Relaxed structures: I-42d AgGaS2(101) on P4mm BaTiO3(100)

2 cells of AgGaS2(101) on 4 of BaTiO3(100), with [010] along [011]; the film is strained by −1.0% and −4.2% in the plane and +2.7% along its normal. The learned potential PET-MAD placed the film on the substrate, for up to three pairs of terminations. DFT then relaxed up to 6 Å on each side of the interface, with the rest of the substrate held and the rest of the film rigid, and the same atoms of each slab alone.

The interface (20 Ag, 20 Ba, 20 Ga, 60 O, 40 S and 20 Ti atoms), relaxed in r2SCAN+rVV10:
180
Lattice="3.9762 4.0379 0 -7.9523 8.0758 0 0 0 57.6" pbc="T T F"
Ba 0.01 0.02 6.726
Ba -3.967 4.058 6.726
Ba 0.01 4.058 6.726
O -1.995 6.006 6.681
O 1.981 6.006 6.681
Ba -3.966 8.096 6.726
O -5.971 10.044 6.681
O -1.995 10.044 6.681
O -0.009 1.98 8.592
Ti -1.972 2.074 8.574
Ti 2.004 2.074 8.574
O -1.99 3.969 8.584
O 1.986 3.969 8.584
O -3.985 6.018 8.592
O -0.009 6.018 8.592
Ti -5.949 6.112 8.574
Ti -1.972 6.112 8.574
O -5.966 8.007 8.584
O -1.99 8.007 8.584
O -3.985 10.056 8.592
Ba 0.004 0.014 10.631
Ba -3.973 4.052 10.631
Ba 0.004 4.052 10.631
O -1.99 6.01 10.621
O 1.986 6.01 10.621
Ba -3.973 8.089 10.631
O -5.966 10.048 10.621
O -1.99 10.048 10.621
O 0 1.974 12.592
Ti -1.988 2.087 12.592
Ti 1.988 2.087 12.592
O -1.988 3.953 12.592
O 1.988 3.953 12.592
O -3.976 6.012 12.592
O 0 6.012 12.592
Ti -5.964 6.125 12.592
Ti -1.988 6.125 12.592
O -5.964 7.991 12.592
O -1.988 7.991 12.592
O -3.976 10.05 12.592
Ba 0 0.013 14.58
Ba -3.976 4.051 14.58
Ba 0 4.051 14.58
O -1.988 6.012 14.58
O 1.988 6.012 14.58
Ba -3.976 8.088 14.58
O -5.964 10.05 14.58
O -1.988 10.05 14.58
O 0 1.974 16.568
Ti -1.988 2.087 16.568
Ti 1.988 2.087 16.568
O -1.988 3.953 16.568
O 1.988 3.953 16.568
O -3.976 6.012 16.568
O 0 6.012 16.568
Ti -5.964 6.125 16.568
Ti -1.988 6.125 16.568
O -5.964 7.991 16.568
O -1.988 7.991 16.568
O -3.976 10.05 16.568
Ba 0 0.013 18.556
Ba -3.976 4.051 18.556
Ba 0 4.051 18.556
O -1.988 6.012 18.556
O 1.988 6.012 18.556
Ba -3.976 8.088 18.556
O -5.964 10.05 18.556
O -1.988 10.05 18.556
Ti -1.954 2.085 20.524
Ti 2.039 2.073 20.491
O -2.001 3.923 20.536
O -0.02 6.007 20.53
O -5.977 7.997 20.526
O -4.027 10.047 20.513
O -0.05 1.936 20.58
O 1.943 3.925 20.567
O -4.007 6.028 20.555
Ti -5.886 6.138 20.561
Ti -1.924 6.16 20.566
O -1.977 8 20.553
O -1.995 6.01 22.502
O -5.883 9.99 22.538
O -2.045 10.073 22.517
Ba -3.966 12.034 22.534
Ba -3.879 4.059 22.586
Ba -0.071 4.054 22.565
O 1.906 6.053 22.596
Ba -3.933 8.134 22.562
O -0.044 1.943 24.241
Ti 1.843 2.018 24.358
O 1.871 3.904 24.36
O -3.929 6.095 24.35
O -1.905 8.162 24.392
Ti 2.053 5.833 24.484
O -0.135 5.938 24.485
Ti -5.688 6.172 24.515
Ti -1.867 6.4 24.518
O -6.03 7.941 24.451
O -4.313 10.004 25
O -2.09 3.519 25.169
S -0.509 0.613 26.74
S -2.468 6.332 26.83
Ga -4.049 10.53 26.788
Ga -1.825 4.127 26.918
S -5.81 5.932 27.113
S 0.336 3.943 27.412
Ga -1.423 7.891 28.101
Ga 0.546 1.866 28.241
S -5.189 9.524 28.479
S -3.236 3.465 28.573
Ag -5.062 7.089 29.315
Ag 0.948 5.118 29.532
S -2.567 7.46 30.033
S -0.549 1.287 30.139
Ag -2.615 4.97 30.496
Ag -4.547 10.877 30.493
S -0.277 4.645 31.623
S -6.142 6.665 31.55
Ga 0.036 2.429 31.967
Ga -1.952 8.486 31.967
S -3.799 4.085 32.624
S -5.787 10.142 32.624
Ga 0.504 5.985 33.286
Ga -5.461 8.004 33.286
S -1.264 1.751 33.7
S -3.252 7.808 33.7
Ag 2.899 3.421 34.606
Ag -3.065 5.44 34.606
S -0.605 5.458 35.203
S -6.569 7.477 35.203
Ag -0.613 2.996 35.771
Ag -2.601 9.053 35.771
S 1.73 2.741 36.716
S -4.234 4.76 36.716
Ga -0.074 6.579 37.112
Ga -6.038 8.597 37.112
S -1.921 2.178 37.769
S -3.909 8.235 37.769
Ga 2.382 4.078 38.431
Ga -3.582 6.096 38.431
S -1.373 5.901 38.845
S -7.338 7.92 38.845
Ag -1.187 3.533 39.751
Ag -3.175 9.59 39.751
S 1.273 3.55 40.348
S -4.691 5.569 40.348
Ag -0.723 7.145 40.916
Ag -6.687 9.164 40.916
S -2.356 2.853 41.861
S -4.344 8.91 41.861
Ga 1.804 4.671 42.257
Ga -4.16 6.69 42.257
S -0.043 0.27 42.914
S -2.031 6.327 42.914
Ga -1.704 4.189 43.576
Ga -3.692 10.246 43.576
S 0.505 3.994 43.99
S -5.46 6.013 43.99
Ag 0.691 1.626 44.896
Ag -1.297 7.683 44.896
S -2.813 3.662 45.493
S -4.801 9.719 45.493
Ag 1.19 5.228 46.054
Ag -4.774 7.247 46.054
S -0.439 0.938 47.029
S -2.427 6.995 47.029
Ga -2.23 4.774 47.383
Ga -4.218 10.831 47.383
S -0.103 4.353 48.062
S -6.067 6.372 48.062
Ga 0.172 2.221 48.842
Ga -1.816 8.278 48.842
S -3.523 3.941 49.07
S -5.511 9.998 49.07
Ag 1.182 5.651 49.719
Ag -4.782 7.67 49.719
Ag 3.118 3.725 50.437
Ag -2.847 5.744 50.437
S -0.634 1.974 50.916
S -2.622 8.031 50.916

The strained slab of I-42d AgGaS2(101) alone (20 Ag, 20 Ga and 40 S atoms), relaxed in r2SCAN+rVV10:
80
Lattice="3.9762 4.0379 0 -7.9523 8.0758 0 0 0 38.4" pbc="T T F"
S -0.202 0.524 6.979
S -2.191 6.582 6.981
S 0.37 4.017 7.791
S -5.595 6.037 7.798
Ga -1.715 4.707 7.968
Ga -3.707 10.761 7.967
Ga 0.548 1.908 8.571
Ga -1.438 7.967 8.572
S -3.206 3.535 9.112
S -5.197 9.589 9.111
Ag 1 5.131 9.958
Ag -4.956 7.144 9.968
S -0.508 1.365 10.55
S -2.493 7.42 10.552
Ag -2.536 4.957 11.072
Ag -4.526 11.013 11.068
S -0.186 4.643 12.094
S -6.155 6.661 12.097
Ga 0.057 2.421 12.472
Ga -1.931 8.478 12.472
S -3.778 4.077 13.129
S -5.766 10.134 13.129
Ga 0.525 5.977 13.791
Ga -5.44 7.996 13.791
S -1.243 1.744 14.206
S -3.231 7.801 14.206
Ag 2.92 3.414 15.111
Ag -3.044 5.433 15.111
S -0.584 5.45 15.708
S -6.548 7.469 15.708
Ag -0.592 2.988 16.277
Ag -2.58 9.045 16.277
S 1.751 2.734 17.221
S -4.213 4.753 17.221
Ga -0.053 6.571 17.617
Ga -6.017 8.59 17.617
S -1.9 2.17 18.274
S -3.888 8.227 18.274
Ga 2.403 4.07 18.937
Ga -3.562 6.089 18.937
S -1.353 5.894 19.351
S -7.317 7.912 19.351
Ag -1.166 3.526 20.256
Ag -3.154 9.582 20.256
S 1.294 3.543 20.853
S -4.67 5.562 20.853
Ag -0.702 7.138 21.422
Ag -6.667 9.157 21.422
S -2.336 2.845 22.366
S -4.324 8.902 22.366
Ga 1.825 4.664 22.762
Ga -4.139 6.683 22.762
S -0.022 0.263 23.419
S -2.01 6.32 23.419
Ga -1.683 4.182 24.082
Ga -3.672 10.239 24.082
S 0.525 3.986 24.496
S -5.439 6.005 24.496
Ag 0.712 1.618 25.401
Ag -1.276 7.675 25.401
S -2.792 3.655 25.998
S -4.78 9.711 25.998
Ag 1.211 5.22 26.559
Ag -4.753 7.239 26.559
S -0.418 0.931 27.534
S -2.406 6.987 27.534
Ga -2.209 4.767 27.888
Ga -4.197 10.824 27.888
S -0.082 4.345 28.567
S -6.046 6.364 28.567
Ga 0.193 2.214 29.348
Ga -1.795 8.271 29.348
S -3.502 3.934 29.575
S -5.49 9.991 29.575
Ag 1.203 5.643 30.224
Ag -4.761 7.662 30.224
Ag 3.138 3.717 30.942
Ag -2.826 5.736 30.942
S -0.613 1.966 31.421
S -2.601 8.023 31.421

The interface (20 Ag, 20 Ba, 20 Ga, 60 O, 40 S and 20 Ti atoms), relaxed in r2SCAN+rVV10:
180
Lattice="3.9762 4.0379 0 -7.9523 8.0758 0 0 0 60.48" pbc="T T F"
O 0.096 1.929 7.876
O -1.941 3.887 7.897
O 2.035 3.887 7.897
O -3.88 5.967 7.876
O 0.096 5.967 7.876
O -5.917 7.925 7.897
O -1.941 7.925 7.897
O -3.88 10.005 7.876
Ti -2.064 2.096 8.008
Ti 1.912 2.096 8.008
Ti -6.04 6.134 8.008
Ti -2.064 6.134 8.008
Ba -0.019 4.047 9.809
Ba 3.957 4.047 9.809
Ba -3.995 8.085 9.809
Ba -0.019 8.085 9.809
O -1.966 6.004 9.888
O 2.011 6.004 9.888
O -5.942 10.042 9.888
O -1.966 10.042 9.888
O 0.048 1.962 11.876
Ti -2.057 2.101 11.893
Ti 1.919 2.101 11.893
O -1.969 3.935 11.878
O 2.007 3.935 11.878
O -3.928 6 11.876
O 0.048 6 11.876
Ti -6.033 6.139 11.893
Ti -2.057 6.139 11.893
O -5.945 7.973 11.878
O -1.969 7.973 11.878
O -3.928 10.038 11.876
Ba 0 0.013 13.861
Ba -3.976 4.051 13.861
Ba 0 4.051 13.861
O -1.988 6.012 13.861
O 1.988 6.012 13.861
Ba -3.976 8.088 13.861
O -5.964 10.05 13.861
O -1.988 10.05 13.861
O 0 1.974 15.849
Ti -1.988 2.087 15.849
Ti 1.988 2.087 15.849
O -1.988 3.953 15.849
O 1.988 3.953 15.849
O -3.976 6.012 15.849
O 0 6.012 15.849
Ti -5.964 6.125 15.849
Ti -1.988 6.125 15.849
O -5.964 7.991 15.849
O -1.988 7.991 15.849
O -3.976 10.05 15.849
Ba 0 0.013 17.837
Ba -3.976 4.051 17.837
Ba 0 4.051 17.837
O -1.988 6.012 17.837
O 1.988 6.012 17.837
Ba -3.976 8.088 17.837
O -5.964 10.05 17.837
O -1.988 10.05 17.837
O 0 1.974 19.826
Ti -1.988 2.087 19.826
Ti 1.988 2.087 19.826
O -1.988 3.953 19.826
O 1.988 3.953 19.826
O -3.976 6.012 19.826
O 0 6.012 19.826
Ti -5.964 6.125 19.826
Ti -1.988 6.125 19.826
O -5.964 7.991 19.826
O -1.988 7.991 19.826
O -3.976 10.05 19.826
Ba -3.975 4.045 21.799
Ba 0.01 4.051 21.804
O -1.974 5.99 21.817
O 1.976 6.029 21.848
Ba -7.938 8.085 21.792
Ba -3.976 8.092 21.779
O -1.991 10.038 21.769
O -5.983 10.064 21.785
O -0.021 1.978 23.818
Ti -1.934 2.066 23.82
Ti 2.035 2.093 23.842
O 1.992 3.997 23.835
O -3.983 6.006 23.785
Ti -5.927 6.118 23.812
Ti -1.984 6.111 23.841
O -5.965 8.016 23.809
O -1.989 7.976 23.786
O -4 10.076 23.769
O -2.001 3.952 23.87
O -0.017 6.008 23.896
O -2.026 9.979 25.632
Ba 0.043 4.037 25.714
Ba -3.98 8.141 25.681
Ba -0.038 8.078 25.736
O -5.963 10.069 25.713
O -2.096 6.05 25.802
Ba -7.853 8.055 25.769
O -1.913 1.977 25.856
Ag -1.629 2.071 28.022
Ag -2.725 6.247 28.125
S -5.203 7.179 28.443
S -0.154 5.572 28.481
Ag -5.548 9.43 29.323
Ag -3.571 3.702 29.554
S 0.017 2.217 29.855
S -2.062 8.219 29.994
Ga -0.161 4.451 30.401
Ga -5.989 6.414 30.37
S -4.213 10.897 30.868
S -2.246 4.774 31.26
Ga -0.583 0.877 31.65
Ga -2.68 6.963 31.743
S 1.19 5.051 32.104
S -4.869 7.174 32.197
Ag -5.001 9.651 32.933
Ag -3.087 3.308 33.122
S 0.442 1.434 33.629
S -1.546 7.491 33.629
Ag 0.45 3.896 34.198
Ag -5.514 5.915 34.198
S -1.893 4.15 35.143
S -3.881 10.207 35.143
Ga -0.089 0.313 35.539
Ga -2.077 6.37 35.539
S 1.758 4.714 36.196
S -4.206 6.733 36.196
Ga -2.545 2.814 36.858
Ga -4.533 8.871 36.858
S -0.777 7.047 37.272
S -6.742 9.066 37.272
Ag 1.024 3.358 38.178
Ag -4.94 5.377 38.178
S -1.436 3.341 38.774
S -3.424 9.398 38.774
Ag -1.428 5.803 39.343
Ag -7.392 7.822 39.343
S 2.193 4.039 40.288
S -3.771 6.058 40.288
Ga -1.967 2.22 40.684
Ga -3.955 8.277 40.684
S -0.12 6.621 41.341
S -6.084 8.64 41.341
Ga 1.541 2.702 42.003
Ga -4.423 4.721 42.003
S -0.667 2.898 42.417
S -2.655 8.955 42.417
Ag -0.854 5.266 43.323
Ag -6.818 7.285 43.323
S 2.65 3.229 43.92
S -3.314 5.248 43.92
Ag -1.318 1.653 44.488
Ag -3.306 7.71 44.488
S 0.315 5.946 45.433
S -5.649 7.965 45.433
Ga -3.845 4.128 45.829
Ga -5.833 10.184 45.829
S -0.01 2.471 46.486
S -1.998 8.528 46.486
Ga -0.337 4.609 47.148
Ga -6.301 6.628 47.148
S -2.546 4.805 47.562
S -4.534 10.862 47.562
Ag -0.789 1.132 48.5
Ag -2.777 7.189 48.5
S 0.722 5.127 49.079
S -5.242 7.146 49.079
Ag -3.035 3.54 49.649
Ag -5.024 9.597 49.649
S 0.528 1.859 50.522
S -1.46 7.916 50.522
Ga 0.142 4.078 51.053
Ga -5.823 6.097 51.053
Ga 3.368 4.385 51.667
Ga -2.597 6.404 51.667
S -1.965 4.296 51.814
S -3.953 10.353 51.814
S 1.496 4.868 52.654
S -4.469 6.887 52.654

The strained slab of I-42d AgGaS2(101) alone (20 Ag, 20 Ga and 40 S atoms), relaxed in r2SCAN+rVV10:
80
Lattice="3.9762 4.0379 0 -7.9523 8.0758 0 0 0 38.4" pbc="T T F"
S 0.096 5.315 6.973
S -5.868 7.334 6.973
Ag 2.386 5.62 7.42
Ag -3.578 7.639 7.42
Ag 0.442 7.524 8.093
Ag -5.522 9.543 8.093
S 0.157 2.248 8.863
S -1.831 8.305 8.863
Ga -0.14 4.528 9.056
Ga -6.105 6.547 9.056
S -2.283 4.833 9.781
S -4.271 10.89 9.781
Ga -0.665 0.9 10.513
Ga -2.653 6.957 10.513
S 1.102 5.162 10.881
S -4.862 7.181 10.881
Ag -3.03 3.517 11.797
Ag -5.018 9.574 11.797
S 0.452 1.464 12.405
S -1.536 7.521 12.405
Ag 0.461 3.926 12.973
Ag -5.503 5.945 12.973
S -1.882 4.18 13.918
S -3.87 10.237 13.918
Ga -0.079 0.343 14.314
Ga -2.067 6.4 14.314
S 1.769 4.744 14.971
S -4.196 6.763 14.971
Ga -2.534 2.844 15.633
Ga -4.522 8.901 15.633
S -0.767 7.077 16.047
S -6.731 9.096 16.047
Ag 1.035 3.388 16.953
Ag -4.93 5.407 16.953
S -1.426 3.371 17.55
S -3.414 9.428 17.55
Ag -1.417 5.833 18.118
Ag -7.382 7.852 18.118
S 2.204 4.069 19.063
S -3.76 6.088 19.063
Ga -1.957 2.25 19.459
Ga -3.945 8.307 19.459
S -0.109 6.651 20.116
S -6.074 8.67 20.116
Ga 1.552 2.732 20.778
Ga -4.412 4.751 20.778
S -0.657 2.928 21.192
S -2.645 8.985 21.192
Ag -0.843 5.296 22.098
Ag -6.808 7.315 22.098
S 2.66 3.259 22.695
S -3.304 5.278 22.695
Ag -1.307 1.683 23.263
Ag -3.295 7.74 23.263
S 0.326 5.976 24.208
S -5.638 7.995 24.208
Ga -3.835 4.157 24.604
Ga -5.823 10.214 24.604
S 0 2.501 25.261
S -1.988 8.558 25.261
Ga -0.326 4.639 25.923
Ga -6.29 6.658 25.923
S -2.535 4.835 26.337
S -4.523 10.892 26.337
Ag -0.778 1.162 27.275
Ag -2.766 7.219 27.275
S 0.733 5.157 27.854
S -5.232 7.176 27.854
Ag -3.025 3.57 28.424
Ag -5.013 9.627 28.424
S 0.539 1.889 29.298
S -1.449 7.946 29.298
Ga 0.152 4.108 29.828
Ga -5.812 6.127 29.828
Ga 3.378 4.415 30.442
Ga -2.586 6.434 30.442
S -1.954 4.326 30.589
S -3.942 10.383 30.589
S 1.506 4.898 31.429
S -4.458 6.917 31.429

The interface (20 Ag, 20 Ba, 20 Ga, 60 O, 40 S and 20 Ti atoms), relaxed in r2SCAN+rVV10:
180
Lattice="3.9762 4.0379 0 -7.9523 8.0758 0 0 0 60.48" pbc="T T F"
O -1.995 6.006 7.914
O 1.981 6.006 7.914
O -5.971 10.044 7.914
O -1.995 10.044 7.914
Ba 0.01 0.02 7.959
Ba -3.967 4.058 7.959
Ba 0.01 4.058 7.959
Ba -3.966 8.096 7.959
O -0.009 1.98 9.825
Ti -1.972 2.074 9.807
Ti 2.004 2.074 9.807
O -1.99 3.969 9.817
O 1.986 3.969 9.817
O -3.985 6.018 9.825
O -0.009 6.018 9.825
Ti -5.949 6.112 9.807
Ti -1.972 6.112 9.807
O -5.966 8.007 9.817
O -1.99 8.007 9.817
O -3.985 10.056 9.825
Ba 0.004 0.014 11.864
Ba -3.973 4.052 11.864
Ba 0.004 4.052 11.864
O -1.99 6.01 11.854
O 1.986 6.01 11.854
Ba -3.973 8.089 11.864
O -5.966 10.048 11.854
O -1.99 10.048 11.854
O 0 1.974 13.825
Ti -1.988 2.087 13.825
Ti 1.988 2.087 13.825
O -1.988 3.953 13.825
O 1.988 3.953 13.825
O -3.976 6.012 13.825
O 0 6.012 13.825
Ti -5.964 6.125 13.825
Ti -1.988 6.125 13.825
O -5.964 7.991 13.825
O -1.988 7.991 13.825
O -3.976 10.05 13.825
Ba 0 0.013 15.813
Ba -3.976 4.051 15.813
Ba 0 4.051 15.813
O -1.988 6.012 15.813
O 1.988 6.012 15.813
Ba -3.976 8.088 15.813
O -5.964 10.05 15.813
O -1.988 10.05 15.813
O 0 1.974 17.801
Ti -1.988 2.087 17.801
Ti 1.988 2.087 17.801
O -1.988 3.953 17.801
O 1.988 3.953 17.801
O -3.976 6.012 17.801
O 0 6.012 17.801
Ti -5.964 6.125 17.801
Ti -1.988 6.125 17.801
O -5.964 7.991 17.801
O -1.988 7.991 17.801
O -3.976 10.05 17.801
Ba 0 0.013 19.789
Ba -3.976 4.051 19.789
Ba 0 4.051 19.789
O -1.988 6.012 19.789
O 1.988 6.012 19.789
Ba -3.976 8.088 19.789
O -5.964 10.05 19.789
O -1.988 10.05 19.789
Ti 1.947 2.128 21.748
Ti -2.064 6.108 21.737
O 0.066 1.982 21.79
O -1.992 3.938 21.774
O 2.013 3.964 21.755
O -3.952 5.994 21.767
O 0.019 5.986 21.788
Ti 1.902 6.124 21.807
Ti -6.013 6.157 21.766
O -5.929 7.988 21.788
O -1.98 7.951 21.778
O -3.923 10.056 21.761
Ba 0.014 0.098 23.819
Ba -0.05 3.979 23.845
O -2.032 5.957 23.766
O 1.99 6.004 23.772
Ba -0.084 8.027 23.834
Ba -3.928 8.122 23.814
O -1.981 10.035 23.781
O -5.867 10.119 23.756
Ti 2.076 2.18 25.63
Ti -2.139 5.984 25.617
O -5.887 8.038 25.57
O 2.084 3.995 25.703
O -4.001 5.899 25.71
O -0.018 5.919 25.669
Ti -5.957 6.285 25.667
O 0.229 1.982 25.797
O -2.024 3.874 25.79
Ti 1.753 6.068 25.775
O -2 7.775 25.843
O -3.852 10.084 25.858
Ag 0.23 2.061 27.955
Ag -2.322 8.074 28.085
S -4.759 7.665 28.223
S 1.72 5.8 28.321
Ag -4.284 9.982 28.989
Ag -2.393 4.012 29.205
S -0.782 8.643 29.886
S 1.361 2.594 29.993
Ga 1.12 4.837 30.254
Ga -4.959 6.864 30.263
S -1.048 5.217 30.846
S -3.155 11.214 30.894
Ga 0.512 1.23 31.611
Ga -1.467 7.321 31.593
S 2.303 5.559 32.047
S -3.672 7.51 32.017
Ag -1.856 3.947 32.87
Ag -3.855 9.915 32.914
S 1.628 1.791 33.511
S -0.36 7.848 33.511
Ag 1.637 4.253 34.08
Ag -4.327 6.272 34.08
S -0.706 4.508 35.025
S -2.694 10.565 35.025
Ga -0.891 6.727 35.421
Ga -6.855 8.746 35.421
S 2.945 5.071 36.078
S -3.02 7.09 36.078
Ga -1.358 3.171 36.74
Ga -3.346 9.228 36.74
S 0.409 7.405 37.154
S -5.555 9.424 37.154
Ag 2.211 3.716 38.06
Ag -3.754 5.735 38.06
S -0.25 3.699 38.656
S -2.238 9.755 38.656
Ag -0.241 6.16 39.225
Ag -6.206 8.18 39.225
S 3.38 4.396 40.17
S -2.584 6.415 40.17
Ga -0.781 2.578 40.566
Ga -2.769 8.635 40.566
S 1.067 6.979 41.223
S -4.898 8.998 41.223
Ga 2.728 3.06 41.885
Ga -3.236 5.079 41.885
S 0.519 3.255 42.299
S -1.469 9.312 42.299
Ag 0.333 5.623 43.205
Ag -5.632 7.642 43.205
S -2.128 5.606 43.802
S -4.116 11.663 43.802
Ag -0.131 2.011 44.37
Ag -2.119 8.068 44.37
S 1.502 6.303 45.315
S -4.462 8.322 45.315
Ga -2.659 4.485 45.711
Ga -4.647 10.542 45.711
S 1.177 2.829 46.368
S -0.812 8.886 46.368
Ga 0.85 4.967 47.03
Ga -5.114 6.986 47.03
S -1.359 5.162 47.444
S -3.347 11.219 47.444
Ag 0.398 1.49 48.382
Ag -1.59 7.546 48.382
S 1.909 5.484 48.961
S -4.056 7.503 48.961
Ag -1.849 3.898 49.531
Ag -3.837 9.954 49.531
S 1.715 2.216 50.404
S -0.273 8.273 50.404
Ga 1.328 4.436 50.935
Ga -4.636 6.455 50.935
Ga 0.578 0.704 51.549
Ga -1.41 6.761 51.549
S -0.778 4.653 51.696
S -2.766 10.71 51.696
S 2.682 5.225 52.536
S -3.282 7.244 52.536
